Relaxed structures: In0.375Al0.625As/GaAs0.8125Sb0.1875 on GaAs(001)

Each layer is strained to the substrate's lattice, and an alloy is one quasirandom cell.

A superlattice of the two layers (Al15As44Ga24In9Sb4), relaxed in r2SCAN:
96
Lattice="7.9917 0 0 0 7.9917 0 0 0 35.4036" pbc="T T T"
Al 3.996 0.066 0.747
Al 3.996 3.933 0.731
Al 0 4.023 0.678
In 0 7.958 0.727
As 1.987 4.081 2.118
As 6.004 4.081 2.118
As 2.104 7.91 2.252
As 5.888 7.91 2.252
In 2.016 2.039 3.73
In 5.976 2.039 3.73
Al 2.036 5.954 3.699
Al 5.956 5.954 3.699
As 0 5.984 5.064
As 3.996 5.873 5.19
As 0 1.993 5.307
As 3.996 2.104 5.385
Al 3.996 4.035 6.814
In 0 4.054 6.83
In 0 7.92 6.823
In 3.996 7.941 6.807
As 2.112 4.016 8.354
As 5.88 4.016 8.354
As 2.003 7.981 8.469
As 5.988 7.981 8.469
Al 2.032 2.035 9.812
Al 5.96 2.035 9.812
Al 2.034 5.965 9.816
Al 5.957 5.965 9.816
As 0 5.874 11.146
As 0 2.116 11.186
As 3.996 2.003 11.309
As 3.996 5.993 11.27
Al 0 4.024 12.709
Al 3.996 4.027 12.719
In 0 7.968 12.678
Al 3.996 7.965 12.714
As 1.996 4.1 14.128
As 5.995 4.1 14.128
As 2.091 7.893 14.211
As 5.901 7.893 14.211
In 2.029 2.022 15.685
In 5.963 2.022 15.685
Al 2.011 5.975 15.702
Al 5.981 5.975 15.702
As 0 5.988 17.134
As 3.996 5.974 17.161
As 0 2 17.266
As 3.996 2.014 17.351
Ga 0 4.008 18.618
Ga 3.996 7.946 18.647
Ga 0 7.976 18.608
Ga 3.996 4.042 18.682
As 1.982 7.984 20.05
As 6.009 7.984 20.05
As 1.977 4.002 20.064
As 6.015 4.002 20.064
Ga 2.001 1.995 21.494
Ga 5.991 1.995 21.494
Ga 1.915 5.996 21.455
Ga 6.076 5.996 21.455
As 0 1.996 22.908
As 0 5.995 22.935
As 3.996 1.996 22.954
Sb 3.996 5.994 22.976
Ga 0 0.009 24.337
Ga 0 3.986 24.338
Ga 3.996 0.091 24.484
Ga 3.996 3.904 24.483
As 1.943 0.019 25.826
As 6.049 0.019 25.826
As 1.945 3.977 25.829
As 6.047 3.977 25.829
Ga 1.908 5.996 27.237
Ga 6.084 5.996 27.237
Ga 1.891 1.995 27.258
Ga 6.101 1.995 27.258
As 0 1.996 28.764
Sb 3.996 1.987 28.763
As 0 5.994 28.767
Sb 3.996 6.004 28.774
Ga 0 0.02 30.199
Ga 0 3.975 30.195
Ga 3.996 0.007 30.405
Ga 3.996 3.989 30.366
As 1.938 0.027 31.72
As 6.053 0.027 31.72
As 1.956 3.967 31.691
As 6.036 3.967 31.691
Ga 1.902 5.982 33.062
Ga 6.09 5.982 33.062
Ga 1.982 2.009 33.187
Ga 6.01 2.009 33.187
As 0 5.906 34.546
As 3.996 1.995 34.64
As 0 2.078 34.62
Sb 3.996 6 34.565
